Relaxed surfaces of Hf3NbCo8 (R3m)

Miller indices refer to the conventional cell with roughly a = 4.8 Å, c = 23.7 Å. A slab's termination, or an adsorbate's site, needn't be the most stable one. Unless it was free, the lattice is the bulk crystal's, which may come from another functional.

A (0001) slab (16 Co, 6 Hf and 2 Nb atoms, net moment 20.6 μB), relaxed in r2SCAN with the first 12 atoms held:
24
Lattice="4.853 0 0 -2.4265 4.2028 0 0 0 29.2965" pbc="T T F"
Co 1.207 0.697 6.345
Co 3.646 0.697 6.345
Co 2.426 2.809 6.345
Hf 0 2.802 7.542
Co 2.426 1.401 8.302
Hf 0 0 8.773
Co 2.426 0 10.212
Co -1.213 2.101 10.212
Co 1.213 2.101 10.212
Nb 0 0 11.753
Co 0 2.802 12.181
Hf 2.426 1.401 12.628
Co 0 1.401 14.163
Co -1.213 3.502 14.163
Co 1.213 3.502 14.163
Hf 2.426 1.401 15.644
Co 0 0 16.148
Hf 0 2.802 16.69
Co 1.206 0.696 18.142
Co 3.647 0.696 18.142
Co 2.426 2.81 18.142
Nb 0 2.802 19.547
Co 2.426 1.401 20.065
Hf 0 0 20.512

A (0001) slab (16 Co, 6 Hf and 2 Nb atoms, net moment 20.6 μB), relaxed in r2SCAN with the first 12 atoms held:
24
Lattice="4.853 0 0 -2.4265 4.2028 0 0 0 29.2965" pbc="T T F"
Hf 0 0 6.277
Co 2.426 1.401 6.729
Nb 0 2.802 7.233
Co 1.206 0.696 8.651
Co 3.647 0.696 8.651
Co 2.426 2.81 8.651
Hf 0 2.802 10.088
Co 0 0 10.647
Hf 2.426 1.401 11.156
Co 0 1.401 12.628
Co -1.213 3.502 12.628
Co 1.213 3.502 12.628
Hf 2.426 1.401 14.159
Co 0 2.802 14.59
Nb 0 0 15.095
Co -1.201 2.108 16.581
Co 1.201 2.108 16.581
Co 0 4.189 16.581
Hf 0 0 18.043
Co 2.426 1.401 18.486
Hf 0 2.802 19.263
Co 1.209 0.698 20.454
Co 3.644 0.698 20.454
Co 2.426 2.807 20.454

A (0001) slab with O added as an adsorbate (48 Co, 18 Hf, 6 Nb and 1 O atoms, net moment 57.1 μB), relaxed in r2SCAN with the first 36 atoms held:
73
Lattice="0 8.4056 0 -7.2795 4.2028 0 0 0 29.2965" pbc="T T F"
Co -1.207 0.697 6.345
Co -2.426 2.809 6.345
Co -6.072 4.9 6.345
Co -3.634 4.9 6.345
Co -1.219 4.9 6.345
Co -4.853 7.012 6.345
Co 0 7.012 6.345
Co -6.06 9.102 6.345
Co -3.646 9.102 6.345
Hf -4.853 2.802 7.542
Hf 0 2.802 7.542
Hf -2.426 7.005 7.542
Co -2.426 1.401 8.302
Co -4.853 5.604 8.302
Co 0 5.604 8.302
Hf 0 0 8.773
Hf -2.426 4.203 8.773
Hf -4.853 8.406 8.773
Co -3.64 2.101 10.212
Co -1.213 2.101 10.212
Co -4.853 4.203 10.212
Co 0 4.203 10.212
Co -6.066 6.304 10.212
Co -3.64 6.304 10.212
Co -1.213 6.304 10.212
Co -2.426 8.406 10.212
Co -6.066 10.507 10.212
Nb 0 0 11.753
Nb -2.426 4.203 11.753
Nb -4.853 8.406 11.753
Co -4.853 2.802 12.181
Co 0 2.802 12.181
Co -2.426 7.005 12.181
Hf -2.426 1.401 12.628
Hf -4.853 5.604 12.628
Hf 0 5.604 12.628
Co -0.005 1.401 14.174
Co -3.641 3.509 14.16
Co -1.212 3.501 14.171
Co -2.433 5.604 14.163
Co -6.067 7.709 14.177
Co -3.64 7.711 14.159
Co -1.213 7.702 14.163
Co -4.849 9.808 14.16
Co -6.071 11.905 14.157
Hf -2.406 1.417 15.648
Hf -4.892 5.628 15.631
Hf -0.003 5.573 15.644
Co -2.433 4.203 16.143
Co -4.836 8.422 16.148
Co -0.002 8.386 16.149
Hf -4.854 2.834 16.643
Hf -2.45 6.996 16.66
Hf -0.005 2.793 16.794
Co -6.098 4.907 18.147
Co -3.652 4.908 18.106
Co -1.225 4.904 18.142
Co -4.87 7.027 18.118
Co -6.064 9.116 18.14
Co -1.192 0.704 18.16
Co -2.411 2.822 18.193
Co -3.631 9.113 18.154
Co -7.262 11.202 18.172
Nb -2.225 7.042 19.482
Nb -4.87 11.053 19.465
Nb -0.135 3.032 19.785
Co -4.879 5.618 20.042
Co -0.042 5.51 20.106
Co -2.482 9.829 20.178
Hf -2.808 4.417 20.533
Hf -4.743 8.167 20.487
Hf -7.067 4.36 20.652
O -0.844 1.756 21.187

A (0001) slab with O added as an adsorbate (48 Co, 18 Hf, 6 Nb and 1 O atoms, net moment 56 μB), relaxed in r2SCAN with the first 36 atoms held:
73
Lattice="0 8.4056 0 -7.2795 4.2028 0 0 0 29.2965" pbc="T T F"
Co -1.207 0.697 6.345
Co -2.426 2.809 6.345
Co -6.072 4.9 6.345
Co -3.634 4.9 6.345
Co -1.219 4.9 6.345
Co -4.853 7.012 6.345
Co 0 7.012 6.345
Co -6.06 9.102 6.345
Co -3.646 9.102 6.345
Hf -4.853 2.802 7.542
Hf 0 2.802 7.542
Hf -2.426 7.005 7.542
Co -2.426 1.401 8.302
Co -4.853 5.604 8.302
Co 0 5.604 8.302
Hf 0 0 8.773
Hf -2.426 4.203 8.773
Hf -4.853 8.406 8.773
Co -3.64 2.101 10.212
Co -1.213 2.101 10.212
Co -4.853 4.203 10.212
Co 0 4.203 10.212
Co -6.066 6.304 10.212
Co -3.64 6.304 10.212
Co -1.213 6.304 10.212
Co -2.426 8.406 10.212
Co -6.066 10.507 10.212
Nb 0 0 11.753
Nb -2.426 4.203 11.753
Nb -4.853 8.406 11.753
Co -4.853 2.802 12.181
Co 0 2.802 12.181
Co -2.426 7.005 12.181
Hf -2.426 1.401 12.628
Hf -4.853 5.604 12.628
Hf 0 5.604 12.628
Co -6.061 3.504 14.168
Co -3.638 3.507 14.168
Co -1.213 3.505 14.166
Co -7.277 5.603 14.166
Co -2.423 5.607 14.168
Co -6.067 7.705 14.161
Co -3.64 7.706 14.165
Co -1.209 7.705 14.168
Co -4.853 9.806 14.165
Hf -2.424 1.402 15.623
Hf -4.845 5.614 15.651
Hf -7.266 9.809 15.651
Co -4.87 8.396 16.142
Co -7.264 4.207 16.153
Co -2.415 4.214 16.153
Hf -4.817 2.8 16.682
Hf -0.028 2.786 16.703
Hf -2.41 7.037 16.682
Co -1.182 0.715 18.148
Co -2.398 2.822 18.148
Co -6.037 4.91 18.145
Co -1.193 4.925 18.145
Co -3.639 9.107 18.069
Co -3.59 4.924 18.168
Co -4.796 7.014 18.172
Co -6.03 9.151 18.172
Co -7.237 11.24 18.168
Nb -7 7.166 19.524
Nb -4.925 3.006 19.583
Nb -2.286 6.84 19.583
Co -4.78 5.489 20.124
Co -0.063 5.724 20.124
Co -2.627 9.691 20.073
Hf -4.633 8.533 20.52
Hf -0.21 0.327 20.584
Hf -2.249 3.858 20.584
O -1.098 2.168 21.089

A (0001) slab (48 Co, 18 Hf and 6 Nb atoms, net moment 58.8 μB), relaxed in r2SCAN with the first 36 atoms held:
72
Lattice="0 8.4056 0 -7.2795 4.2028 0 0 0 29.2965" pbc="T T F"
Co -1.207 0.697 6.345
Co -2.426 2.809 6.345
Co -6.072 4.9 6.345
Co -3.634 4.9 6.345
Co -1.219 4.9 6.345
Co -4.853 7.012 6.345
Co 0 7.012 6.345
Co -6.06 9.102 6.345
Co -3.646 9.102 6.345
Hf -4.853 2.802 7.542
Hf 0 2.802 7.542
Hf -2.426 7.005 7.542
Co -2.426 1.401 8.302
Co -4.853 5.604 8.302
Co 0 5.604 8.302
Hf 0 0 8.773
Hf -2.426 4.203 8.773
Hf -4.853 8.406 8.773
Co -3.64 2.101 10.212
Co -1.213 2.101 10.212
Co -4.853 4.203 10.212
Co 0 4.203 10.212
Co -6.066 6.304 10.212
Co -3.64 6.304 10.212
Co -1.213 6.304 10.212
Co -2.426 8.406 10.212
Co -6.066 10.507 10.212
Nb 0 0 11.753
Nb -2.426 4.203 11.753
Nb -4.853 8.406 11.753
Co -4.853 2.802 12.181
Co 0 2.802 12.181
Co -2.426 7.005 12.181
Hf -2.426 1.401 12.628
Hf -4.853 5.604 12.628
Hf 0 5.604 12.628
Co -6.063 3.502 14.166
Co -3.637 3.505 14.167
Co -1.214 3.506 14.166
Co -7.277 5.601 14.166
Co -2.425 5.607 14.166
Co -6.069 7.704 14.161
Co -3.643 7.706 14.168
Co -1.21 7.706 14.167
Co -4.854 9.803 14.168
Hf -2.427 1.401 15.617
Hf -4.847 5.602 15.644
Hf -7.278 9.813 15.644
Co -7.266 4.2 16.153
Co -2.422 4.216 16.153
Co -4.867 8.398 16.151
Hf -4.826 2.79 16.712
Hf -0.019 2.791 16.694
Hf -2.424 7.034 16.712
Co -1.206 0.7 18.117
Co -2.423 2.808 18.117
Co -3.649 9.101 18.098
Co -6.07 4.908 18.154
Co -3.632 4.913 18.159
Co -1.212 4.897 18.154
Co -4.849 7.004 18.154
Co -6.065 9.11 18.154
Co -7.267 11.209 18.159
Nb -7.163 7.072 19.545
Nb -4.974 2.921 19.571
Nb -2.383 6.84 19.571
Co -4.883 5.567 20.106
Co -0.046 5.596 20.106
Co -2.463 9.785 20.066
Hf -2.431 3.905 20.532
Hf -4.644 8.527 20.487
Hf -0.26 8.551 20.532

A (10-11) slab (24 Co, 9 Hf and 3 Nb atoms, net moment 27 μB), relaxed in r2SCAN with the first 12 atoms held:
36
Lattice="4.853 0 0 -2.4265 8.041 0 0 0 26.6388" pbc="T T F"
Hf 2.426 3.682 11.639
Co 0 2.232 11.895
Co -1.213 6.256 11.895
Co 1.213 6.256 11.895
Hf 2.426 0.716 12.163
Co 0 4.428 12.929
Nb 0 0.098 13.695
Co 1.213 2.598 13.964
Co 3.64 2.598 13.964
Co 0 6.622 13.964
Hf 2.426 5.222 14.211
Co 2.426 0.764 15
Hf 0 2.936 7.572
Co 2.426 1.307 7.835
Co -1.148 5.498 7.93
Co 1.148 5.498 7.93
Hf 2.426 7.922 7.972
Co 2.426 3.643 8.718
Nb 0 7.401 9.549
Co 1.204 1.862 9.791
Co 3.649 1.862 9.791
Co 2.426 5.881 9.865
Hf 0 4.473 10.079
Co 0 0.042 10.829
Hf 0 4.432 15.782
Co 2.426 2.945 16.003
Co -1.201 6.976 16.065
Co 1.201 6.976 16.065
Hf 0 1.445 16.276
Co 2.426 5.177 17.142
Nb 2.426 0.863 17.896
Co 1.223 3.337 18.079
Co 3.63 3.337 18.079
Co 2.426 7.284 18.125
Hf 0 5.863 18.387
Co 0 1.428 18.78

A (01-15) slab (32 Co, 12 Hf and 4 Nb atoms, net moment 36.7 μB), relaxed in r2SCAN with the first 18 atoms held:
48
Lattice="4.853 0 0 2.4265 10.5717 0 0 0 27.4434" pbc="T T F"
Co 1.213 4.751 11.44
Co 3.64 4.751 11.44
Co 2.426 10.039 11.442
Hf 4.853 2.205 11.994
Co 4.853 6.699 12.228
Nb 2.426 0.621 12.463
Co 2.426 3.358 13.014
Co 3.64 8.646 13.016
Co 6.066 8.646 13.016
Hf 2.426 6.19 13.648
Co 4.853 0.014 13.796
Hf 4.853 4.461 13.989
Co 1.213 1.966 14.588
Co 3.64 1.966 14.588
Co 4.853 7.254 14.589
Hf 4.853 9.992 15.141
Co 2.426 3.915 15.376
Nb 2.426 8.408 15.61
Co 4.853 5.25 7.777
Hf 4.853 10.292 7.856
Co 2.426 2.431 8.377
Co 3.671 7.653 8.497
Co 6.035 7.653 8.497
Hf 2.426 5.014 8.859
Co 2.426 9.566 8.992
Nb 4.853 3.16 9.224
Co 1.213 0.893 9.824
Co 3.64 0.893 9.824
Co 4.853 6.098 9.855
Hf 4.853 9.012 10.503
Co 2.426 2.808 10.676
Hf 2.426 7.248 10.855
Co 4.853 0.539 16.148
Co 3.623 5.903 16.179
Co 6.083 5.903 16.179
Hf 4.853 3.388 16.76
Co 4.853 7.823 16.898
Hf 2.426 1.653 17.138
Co 3.648 9.723 17.778
Co 6.058 9.723 17.778
Co 2.426 4.65 17.853
Hf 2.426 7.398 18.409
Nb 4.853 5.591 18.538
Co 4.853 1.035 18.612
Co 1.227 2.976 19.05
Co 3.626 2.976 19.05
Co 4.853 8.135 19.209
Hf 2.426 0.335 19.758

A (11-23) slab (40 Co, 15 Hf and 5 Nb atoms, net moment 46.2 μB), relaxed in r2SCAN with the first 21 atoms held:
60
Lattice="8.4056 0 0 -1.4009 8.2815 0 0 0 26.6007" pbc="T T F"
Nb 5.604 5.296 11.432
Co 0 5.705 11.558
Hf 2.802 6.133 11.689
Co 3.502 3.467 12.141
Co 7.705 3.467 12.141
Co 7.004 7.605 12.14
Hf 4.203 0.731 12.571
Co 7.005 1.218 12.721
Hf 1.401 1.753 12.884
Co 5.604 3.112 13.301
Co 0.701 7.25 13.3
Co 4.903 7.25 13.3
Nb 1.401 4.585 13.752
Co 4.203 4.994 13.878
Hf 7.005 5.422 14.009
Co 3.502 2.756 14.461
Co 7.705 2.756 14.461
Co 2.802 6.894 14.46
Hf 0 0.02 14.891
Co 2.802 0.508 15.041
Hf 5.604 1.042 15.204
Co 0.074 0.86 7.841
Co -0.384 5.008 7.759
Hf 4.267 1.865 7.966
Co 6.909 2.569 8.267
Hf 1.348 3.165 8.27
Co 2.154 0.338 8.631
Co 6.286 0.31 8.676
Co 5.593 4.39 8.841
Nb 1.53 6.088 9.074
Co 4.199 6.352 9.333
Hf 6.978 6.861 9.279
Co 3.429 4.124 9.649
Co 4.191 0.005 9.786
Co -0.69 4.215 9.85
Hf -0.009 1.436 10.294
Co 2.803 1.907 10.385
Hf 5.557 2.441 10.591
Co 1.434 3.819 10.962
Co 0.692 7.935 10.97
Co 4.907 7.949 11.004
Co 1.41 2.387 15.609
Co 0.727 6.564 15.628
Co 4.895 6.576 15.587
Nb 5.618 3.864 16.098
Co 0.006 4.333 16.132
Hf 2.82 4.765 16.271
Co 7.743 2.124 16.751
Co 7.041 6.225 16.761
Co 3.438 1.911 16.878
Hf 2.927 7.639 17.401
Co 5.591 8.108 17.386
Hf 1.287 0.045 17.617
Co 5.632 1.779 17.789
Co 4.939 5.806 17.809
Co 0.929 5.732 17.87
Nb 1.344 3.034 18.101
Co 4.173 3.672 18.19
Hf 7.083 4.336 18.546
Co 7.731 1.599 18.973

A (11-29) slab (48 Co, 18 Hf and 6 Nb atoms, net moment 55.5 μB), relaxed in r2SCAN with the first 29 atoms held:
72
Lattice="8.4056 0 0 -1.4009 10.7557 0 0 0 25.3396" pbc="T T F"
Co 5.604 5.125 10.694
Co 2.802 2.024 11.139
Hf 0 5.536 11.073
Co 2.101 7.404 11.141
Co 6.304 7.404 11.141
Nb 4.203 9.359 11.291
Co 7.005 9.674 11.581
Hf 1.401 10.004 11.884
Co 0.701 1.203 12.032
Co 4.903 1.203 12.033
Co 4.203 6.583 12.035
Hf 7.005 3.108 12.136
Co 1.401 3.483 12.481
Co 7.004 0.382 12.926
Hf 4.203 3.894 12.859
Co 2.101 5.761 12.928
Co 6.304 5.762 12.928
Nb 0 7.717 13.077
Co 2.802 8.032 13.367
Hf 5.604 8.362 13.67
Co 0 4.94 13.821
Co -0.7 10.316 13.819
Co 3.502 10.316 13.819
Hf 2.802 1.465 13.922
Co 5.604 1.84 14.267
Hf 0 2.252 14.645
Co 2.101 4.119 14.714
Co 6.304 4.119 14.714
Co 1.401 9.495 14.712
Co 3.441 0.217 7.721
Hf 0.238 8.77 7.728
Co 7.97 0.024 7.901
Nb 5.614 1.854 7.902
Co 2.879 5.319 7.886
Co 0.021 2.274 8.056
Hf 2.734 2.673 8.119
Co 4.904 4.432 8.443
Co 0.65 4.519 8.521
Hf 6.959 6.219 8.554
Co 4.297 9.917 8.637
Co 1.292 6.728 8.901
Hf 4.099 7.254 9.149
Co 6.975 3.657 9.318
Co 6.347 8.926 9.25
Co 2.151 9.068 9.394
Nb 1.502 0.324 9.457
Co 4.22 0.605 9.814
Hf 7.058 0.882 10.154
Co 0.723 2.834 10.258
Co 4.901 2.853 10.252
Hf 2.825 4.757 10.348
Co 0.012 8.215 10.278
Nb 4.237 6.019 14.857
Co 6.976 6.371 15.129
Hf 1.397 6.696 15.419
Co -0.685 8.648 15.62
Co 3.481 8.722 15.591
Co 4.221 3.341 15.674
Hf 5.794 10.471 15.946
Co 1.531 0.233 16.083
Co 2.13 2.448 16.448
Hf 4.268 0.757 16.471
Co 6.303 2.57 16.502
Co 5.616 7.781 16.504
Nb 0.015 4.384 16.609
Co 2.68 4.741 16.928
Co -0.046 1.808 17.137
Co 3.439 6.886 17.112
Hf 5.562 5.106 17.26
Co -0.584 6.821 17.253
Hf 1.26 9.007 17.334
Co 3.983 9.274 17.681

A (10-11) slab (24 Co, 9 Hf and 3 Nb atoms, net moment 26.9 μB), relaxed in r2SCAN with the first 12 atoms held:
36
Lattice="4.853 0 0 -2.4265 8.041 0 0 0 26.6268" pbc="T T F"
Co 0 0.032 11.639
Hf 2.426 3.682 12.415
Co 0 2.232 12.672
Co -1.213 6.256 12.671
Co 1.213 6.256 12.671
Hf 2.426 0.716 12.94
Co 0 4.428 13.706
Nb 0 0.098 14.472
Co 1.213 2.598 14.741
Co 3.64 2.598 14.741
Co 0 6.622 14.74
Hf 2.426 5.222 14.988
Co 0 7.385 7.948
Hf 0 2.993 8.235
Co 2.426 1.54 8.501
Co -1.192 5.425 8.621
Co 1.192 5.425 8.621
Hf 2.426 7.99 8.746
Co 2.426 3.631 9.515
Nb 0 7.407 10.363
Co 1.194 1.856 10.579
Co 3.659 1.856 10.579
Co 2.426 5.899 10.619
Hf 0 4.461 10.834
Co 2.426 0.757 15.789
Hf 0 4.421 16.578
Co 2.426 2.969 16.779
Co -1.215 6.982 16.844
Co 1.215 6.982 16.844
Hf 0 1.474 17.041
Co 2.426 5.197 17.94
Nb 2.426 0.806 18.526
Co 1.159 3.331 18.739
Co 3.694 3.331 18.739
Co 2.426 7.537 18.83
Hf 0 5.929 19.105

A (10-17) slab (32 Co, 12 Hf and 4 Nb atoms, net moment 37.4 μB), relaxed in r2SCAN with the first 19 atoms held:
48
Lattice="4.853 0 0 -2.4265 12.6041 0 0 0 25.0291" pbc="T T F"
Hf 0 8.422 10.437
Co 2.426 9.832 10.921
Hf 0 11.273 11.366
Co 1.213 1.197 11.58
Co 3.64 1.197 11.58
Co 2.426 7.497 11.583
Nb 0 3.8 11.702
Co 2.426 5.159 12.249
Hf 0 6.53 12.78
Co 2.426 2.832 12.9
Co -1.213 9.132 12.903
Co 1.213 9.132 12.903
Hf 2.426 11.692 13.077
Co 2.426 0.498 13.561
Hf 0 1.939 14.006
Co 1.213 4.467 14.221
Co 3.64 4.467 14.221
Co 0 10.767 14.223
Nb 2.426 7.07 14.342
Hf -2.34 12.502 7.627
Co 3.616 2.432 7.696
Co 1.3 2.496 7.77
Hf 2.395 5.125 7.809
Co -0.002 8.802 7.913
Co -0.019 6.517 8.251
Hf 2.423 8.121 8.685
Co -0.011 4.217 8.854
Co -1.166 10.619 8.936
Co 1.183 10.638 8.913
Nb 2.508 0.498 9.113
Co 0.002 1.878 9.635
Hf 2.417 3.269 10.156
Co 1.21 5.847 10.227
Co 3.617 5.845 10.224
Co 2.444 12.169 10.296
Co -0.002 8.428 14.861
Hf 2.458 9.811 15.378
Co -0.01 6.097 15.601
Co -1.176 12.418 15.564
Co 1.197 12.412 15.567
Hf 2.423 2.294 15.772
Co -0.005 3.796 16.199
Co -0.004 1.522 16.628
Hf 2.414 5.261 16.632
Co 1.347 7.763 16.698
Nb 0.034 10.427 16.825
Co -1.181 7.87 16.851
Co 2.452 11.503 17.305

A (11-20) slab (40 Co, 15 Hf and 5 Nb atoms, net moment 46.7 μB), relaxed in r2SCAN with the first 24 atoms held:
60
Lattice="8.4056 0 0 2.8019 7.918 0 0 0 25.9194" pbc="T T F"
Co 8.405 1.523 11.14
Hf 4.203 2.996 11.14
Co 7.005 3.505 11.14
Hf 9.807 4.064 11.14
Co 5.604 5.485 11.14
Nb 9.807 7.026 11.14
Co 4.203 7.454 11.14
Hf 7.005 7.902 11.14
Co 2.102 1.523 12.353
Co 6.304 1.523 12.353
Co 3.502 5.485 12.353
Co 7.705 5.485 12.353
Co 4.203 1.523 13.566
Hf 8.406 2.996 13.566
Co 2.802 3.505 13.566
Hf 5.604 4.064 13.566
Co 9.807 5.485 13.566
Nb 5.604 7.026 13.566
Co 8.406 7.454 13.566
Hf 2.802 7.902 13.566
Co 2.102 1.523 14.779
Co 6.304 1.523 14.78
Co 3.502 5.485 14.78
Co 7.705 5.485 14.78
Co 2.133 1.433 7.644
Co 6.343 1.533 7.66
Co 7.57 5.519 7.666
Co 3.769 5.652 7.679
Hf 8.485 3.07 8.63
Hf 5.533 3.986 8.63
Co 2.805 3.494 8.738
Co 9.812 5.48 8.743
Nb 5.705 7.038 8.681
Hf 11.188 7.888 8.704
Co 4.215 1.515 8.76
Co 8.419 7.462 8.784
Co 2.074 1.508 9.947
Co 6.336 1.543 9.947
Co 3.51 5.496 9.927
Co 7.687 5.459 9.94
Hf 4.194 0 15.95
Co 8.401 1.517 16.012
Hf 4.218 3.012 15.966
Co 6.995 3.497 16.016
Hf 9.807 4.055 15.952
Co 5.61 5.483 15.992
Nb 9.825 7.024 15.991
Co 4.206 7.46 15.989
Co 2.022 1.461 17.304
Co 7.613 5.417 17.308
Co 3.579 5.513 17.267
Co 6.389 1.594 17.351
Co 4.209 1.572 18.148
Co 8.464 7.444 18.117
Co 2.768 3.502 18.165
Co 9.79 5.455 18.155
Hf 8.416 3.018 18.331
Nb 5.762 7.075 18.319
Hf 5.434 4.154 18.423
Hf 2.878 7.734 18.373

A (02-21) slab (40 Co, 15 Hf and 5 Nb atoms, net moment 45.9 μB), relaxed in r2SCAN with the first 24 atoms held:
60
Lattice="4.853 0 0 -2.4265 15.8979 0 0 0 25.0787" pbc="T T F"
Hf 0 3.801 10.651
Co 2.426 5.217 10.776
Co -1.213 13.166 10.776
Co 1.213 13.166 10.776
Nb 0 6.752 10.912
Co 0 11.132 11.299
Hf 0 15.511 11.686
Co 0 1.147 11.822
Co -1.213 9.096 11.822
Co 1.213 9.096 11.822
Hf 2.426 2.614 11.952
Co 2.426 7.055 12.345
Hf 2.426 11.565 12.744
Co 1.213 5.032 12.869
Co 3.64 5.032 12.869
Co 0 12.981 12.869
Nb 2.426 14.516 13.005
Co 0 2.998 13.392
Hf 0 7.377 13.78
Co 1.213 0.962 13.915
Co 3.64 0.962 13.915
Co 2.426 8.911 13.916
Hf 0 10.377 14.045
Co 0 14.819 14.438
Hf 2.426 15.563 7.548
Co 2.426 1.084 7.647
Hf 0 2.805 7.827
Co -1.2 9.658 7.812
Co 1.2 9.658 7.812
Hf 0 12.035 8.366
Co 0 7.347 8.503
Co 1.173 5.243 8.745
Co 3.68 5.243 8.745
Co 2.426 13.275 8.67
Nb 0 14.876 8.937
Co 2.426 3.262 9.106
Hf 2.426 7.722 9.433
Co 1.197 1.317 9.7
Co 3.656 1.317 9.7
Co 0 9.354 9.75
Hf 2.426 10.796 9.852
Co 2.426 15.182 10.238
Hf 2.426 3.461 14.819
Co 0 4.854 14.928
Co -1.216 12.785 14.94
Co 1.216 12.785 14.94
Nb 2.426 6.49 15.361
Co 2.426 10.822 15.586
Hf 2.426 15.19 15.854
Co -1.224 8.794 16.016
Co 1.224 8.794 16.016
Co 2.426 0.665 16.071
Hf 0 2.302 16.217
Co 0 6.842 16.485
Co 1.239 4.787 16.888
Co 3.614 4.787 16.888
Hf 0 11.101 16.906
Co 2.426 12.864 17.013
Nb 0 14.05 16.954
Co 2.426 2.632 17.232

A (10-14) slab (24 Co, 9 Hf and 3 Nb atoms, net moment 27.8 μB), relaxed in r2SCAN with the first 14 atoms held:
36
Lattice="4.853 0 0 0 9.7003 0 0 0 25.2218" pbc="T T F"
Hf 2.426 2.415 10.931
Hf 2.426 7.364 10.861
Co 1.213 0.038 11.755
Co 3.64 0.038 11.755
Co 1.213 4.885 11.756
Co 3.64 4.885 11.756
Nb 0 2.509 12.58
Hf 0 7.301 12.621
Co 2.426 1.251 13.47
Co 2.426 3.668 13.476
Co 2.426 6.099 13.472
Co 2.426 8.526 13.47
Hf 0 0.091 14.291
Hf 0 4.843 14.361
Hf 0 0.046 7.647
Co 1.265 2.343 8.418
Co 3.588 2.343 8.418
Co 1.257 7.409 8.424
Co 3.596 7.409 8.424
Hf 2.426 4.873 9.058
Nb 2.426 0.064 9.211
Co 0 3.701 9.974
Co 0 6.066 9.973
Co 0 1.248 10.096
Co 0 8.548 10.069
Co 1.223 2.465 15.206
Co 3.63 2.465 15.206
Co 1.227 7.313 15.171
Co 3.626 7.313 15.171
Nb 2.426 5.135 16.072
Hf 2.426 9.583 16.106
Co 0 6.028 16.702
Co 0 8.614 16.708
Co 0 1.244 16.879
Co 0 3.688 16.854
Hf 2.426 2.603 17.511

A (11-29) slab (48 Co, 18 Hf and 6 Nb atoms, net moment 56.5 μB), relaxed in r2SCAN with the first 29 atoms held:
72
Lattice="8.4056 0 0 -1.4009 10.7557 0 0 0 25.373" pbc="T T F"
Co 4.203 3.298 10.626
Co -0.7 8.674 10.624
Co 3.502 8.674 10.625
Hf 5.604 10.579 10.728
Co 1.401 0.198 11.073
Hf 4.203 0.61 11.451
Co 2.101 2.477 11.52
Co 6.304 2.477 11.52
Co 5.604 7.853 11.518
Nb 0 4.432 11.669
Co 2.802 4.748 11.959
Hf 5.604 5.077 12.262
Co 0 1.656 12.413
Co -0.7 7.031 12.411
Co 3.502 7.032 12.411
Hf 1.401 8.937 12.514
Co 4.203 9.312 12.859
Hf 7.005 9.723 13.237
Co 2.101 0.835 13.306
Co 6.304 0.835 13.306
Co 1.401 6.21 13.304
Nb 4.203 2.79 13.456
Co 7.005 3.105 13.745
Hf 1.401 3.435 14.048
Co 4.203 0.014 14.199
Co -0.7 5.389 14.197
Co 3.502 5.389 14.197
Hf 5.604 7.294 14.3
Co 0 7.669 14.645
Co 1.59 3.445 7.662
Hf 4.329 3.82 8.03
Co 6.268 5.847 8.097
Co 2.288 5.87 8.233
Co 7.08 0.355 8.26
Nb 0.021 7.606 8.278
Co 2.835 8.096 8.419
Hf 5.547 8.486 8.526
Co 0.037 4.989 8.83
Co -0.698 10.238 8.814
Hf 2.755 1.264 8.871
Co 3.465 10.339 8.879
Co 5.472 1.799 9.294
Hf -0.113 2.32 9.494
Co 2.146 4.078 9.73
Co 6.333 4.108 9.736
Co 1.367 9.468 9.68
Nb 4.319 6.154 9.814
Co 7.039 6.42 10.196
Hf 1.459 6.719 10.542
Hf 2.775 8.023 14.994
Co 5.603 4.574 15.069
Co 0.699 9.947 15.091
Co 4.9 9.957 15.059
Nb 0.019 1.116 15.237
Co 2.78 1.428 15.512
Hf 5.566 1.757 15.795
Co 3.476 3.712 15.964
Co 7.024 9.149 16.029
Co 7.688 3.884 16.094
Hf 1.585 5.541 16.286
Co 4.33 6.085 16.459
Co 1.339 2.864 16.716
Hf 7.06 6.563 16.789
Co 4.949 8.291 16.808
Co 0.702 8.353 16.87
Nb 2.853 10.13 17.027
Co 5.516 10.557 17.301
Co 7.539 1.994 17.427
Co 2.751 7.582 17.492
Hf 1.369 0.088 17.614
Co 3.594 1.724 17.613
Hf 5.296 4.079 17.626

A (0001) slab (16 Co, 6 Hf and 2 Nb atoms, net moment 19.1 μB), relaxed in r2SCAN with the first 8 atoms held:
24
Lattice="4.853 0 0 -2.4265 4.2028 0 0 0 29.3637" pbc="T T F"
Co 0 0 11.959
Hf 0 2.802 12.406
Co 1.213 0.701 13.946
Co 3.64 0.701 13.946
Co 2.426 2.802 13.946
Hf 0 2.802 15.418
Co 2.426 1.401 15.927
Hf 0 0 16.486
Hf 0 0 7.614
Co 0 2.802 8.007
Hf 2.426 1.401 8.673
Co 0 1.392 9.975
Co -1.221 3.507 9.975
Co 1.221 3.507 9.975
Nb 2.426 1.401 11.564
Co 2.426 0.016 17.921
Co 1.227 2.093 17.921
Co 3.626 2.093 17.921
Nb 0 0 19.43
Co 0 2.802 19.809
Hf 2.426 1.401 20.506
Co 0 1.375 21.731
Co -1.235 3.515 21.731
Co 1.235 3.515 21.731
